Relaxed point defects in Bi4SeS5 (C2/m)

Each is one defect in a periodic cell, named by the atoms that it adds and removes. Nearby atoms may have rearranged, and its site needn't be the most stable one. Unless it was free, the lattice is the bulk crystal's, which may come from another functional.

One interstitial B atom (BBi20S25Se5, charge +3), relaxed in r2SCAN+rVV10:
51
Lattice="8.806 -6.0979 -0.2434 -2.0208 -8.1305 7.8988 -6.7853 -6.0979 -7.6554" pbc="T T T"
S -1.174 -10.171 -6.762
Bi 1.358 -10.366 -5.833
Bi -7.14 -8.178 -5.404
S -4.553 -8.223 -5.025
S 3.964 -9.765 -4.914
S 1.444 -8.134 -4.031
S 1.293 -12.287 -3.885
S -7.321 -10.248 -3.527
S -2.267 -10.186 -2.759
S -2.204 -6.054 -2.77
S -2.245 -14.279 -2.736
Bi 0.255 -14.301 -2.142
Bi 0.206 -10.229 -2.121
Bi 0.293 -5.978 -2.128
S 3.149 -6.106 -1.235
S 3.121 -14.228 -1.082
S 3.101 -10.351 -1.105
Bi 5.836 -10.149 -1.147
Bi 5.811 -6.122 -1.128
Bi -2.898 -16.264 -0.922
S -5.677 -12.209 -0.862
Bi -2.985 -12.177 -0.888
Bi -2.944 -8.105 -0.907
Se 0.002 -8.127 -0.152
Se 0.024 -12.177 -0.07
Se -0.029 -4.046 -0.129
Se -0.032 -16.275 -0.002
Se 0.012 -0.062 0.012
Bi 3.062 -12.1 0.814
Bi 2.97 -8.091 0.784
S 5.676 -8.132 0.841
Bi 2.891 -4.12 0.788
Bi -5.751 -10.168 0.933
Bi -5.874 -14.373 1.043
S -3.064 -10.156 1.028
S -3.076 -6.031 1.037
S -3.132 -14.22 1.108
Bi -0.635 -14.089 2.074
Bi -0.215 -10.064 2.181
Bi -0.342 -6.026 2.199
S 2.259 -6.116 2.605
S 2.313 -10.049 2.673
S 1.965 -14.673 2.997
B 1.221 -16.283 3.359
S -1.393 -8.064 3.713
S -0.723 -12.099 3.966
S 4.553 -12.158 4.925
S -4.303 -10.114 5.139
Bi 7.079 -12.22 5.484
Bi -1.788 -10.116 5.61
S 1.103 -9.996 6.774

One interstitial B atom (BBi20S25Se5, charge +1), relaxed in r2SCAN+rVV10:
51
Lattice="8.806 -6.0979 -0.2434 -2.0208 -8.1305 7.8988 -6.7853 -6.0979 -7.6554" pbc="T T T"
S -1.163 -10.351 -6.897
Bi 1.695 -10.283 -5.664
Bi -7.116 -8.22 -5.603
S 4.259 -10.258 -5.171
S -4.587 -8.158 -5.047
S 0.579 -12.273 -4.004
S 1.226 -8.465 -3.783
S -7.519 -10.069 -3.615
S -2.307 -6.353 -2.778
S -2.223 -14.139 -2.486
S -2.339 -10.241 -2.5
Bi 0.391 -6.077 -2.5
Bi 0.486 -14.187 -2.089
Bi 0.245 -10.373 -2.101
S 3.063 -6.005 -1.312
Bi 5.771 -5.909 -1.271
S 3.091 -10.363 -1.115
Bi 5.798 -10.257 -1.137
S 3.18 -14.217 -1.018
Bi -2.85 -8.049 -0.892
Bi -2.872 -16.213 -0.807
S -5.586 -12.172 -0.828
Bi -2.921 -12.327 -0.635
Se 0.046 -8.011 -0.067
Se -0.005 -3.992 -0.129
Se -0.04 -16.354 0.1
Se 0.052 -12.306 0.233
Bi 3 -8.097 0.64
S 5.68 -8.113 0.605
Bi 2.886 -4.067 0.733
Bi 2.978 -12.213 0.93
Bi 2.806 -16.235 0.988
Bi -5.856 -14.213 1.081
S -3.05 -5.903 1.083
S -3.197 -14.336 1.33
S -3.29 -10.241 1.689
Bi -0.102 -9.916 2.064
Bi -0.211 -6.029 2.135
Bi -0.392 -14.417 2.486
S 2.354 -6.1 2.548
S 2.371 -9.989 2.656
S 2.2 -14.294 2.863
B -3.092 -10.769 3.417
S -1.558 -11.759 3.775
S -0.951 -8.006 3.896
S -4.061 -10.248 4.83
S 4.611 -11.994 4.918
Bi 7.186 -12.062 5.515
Bi -1.382 -9.946 5.823
S 1.178 -10.146 6.641
Se 6.719 -14.159 7.589

One interstitial B atom (BBi20S25Se5, charge +2, atomic moments summing to 0.7 μB), loosely relaxed in r2SCAN+rVV10:
51
Lattice="8.806 -6.0979 -0.2434 -2.0208 -8.1305 7.8988 -6.7853 -6.0979 -7.6554" pbc="T T T"
S -1.112 -10.17 -6.841
Bi 1.479 -10.184 -5.728
Bi -7.119 -8.125 -5.502
S -4.522 -8.145 -5.034
S 4.166 -9.798 -4.887
S 0.496 -8.197 -4.16
S 1.34 -12.206 -3.906
S -7.418 -10.17 -3.622
S -2.188 -14.219 -2.745
S -2.265 -10.199 -2.692
S -2.252 -6.062 -2.699
Bi 0.338 -14.198 -2.19
Bi 0.299 -6.09 -2.211
Bi 0.248 -10.197 -2.138
S 3.167 -14.198 -1.159
S 3.145 -6.081 -1.18
S 3.157 -10.364 -1.068
Bi 5.874 -10.221 -1.073
Bi 5.809 -6.074 -1.112
Bi -2.808 -16.239 -0.972
S -5.629 -12.222 -0.964
Bi -2.898 -8.135 -0.857
Bi -2.913 -12.197 -0.82
Se 0.027 -8.122 -0.099
Se 0.033 -4.051 -0.084
Se -0.062 -16.247 -0.047
Se 0.044 -12.214 -0.003
Bi -5.8 -10.18 0.768
Bi 2.993 -8.105 0.798
Bi 3.05 -12.122 0.86
S 5.687 -8.062 0.868
Bi 2.924 -4.141 0.868
Bi -5.844 -14.257 1.123
S -3.134 -14.258 1.115
S -3.142 -10.169 1.108
S -3.075 -6.069 1.131
Bi -0.27 -10.201 2.195
Bi -0.294 -6.039 2.197
Bi -0.53 -14.369 2.278
S 2.308 -6.105 2.645
S 2.285 -10.092 2.67
S 2.137 -14.696 3.05
B 2.711 -16.315 3.659
S -1.185 -8.086 3.857
S -0.588 -12.16 4.041
S 4.122 -16.304 4.814
S 4.539 -12.134 4.891
Bi 7.073 -12.181 5.442
Bi -1.3 -10.092 5.738
S 1.079 -9.953 6.787
Se -1.998 -8.105 7.866
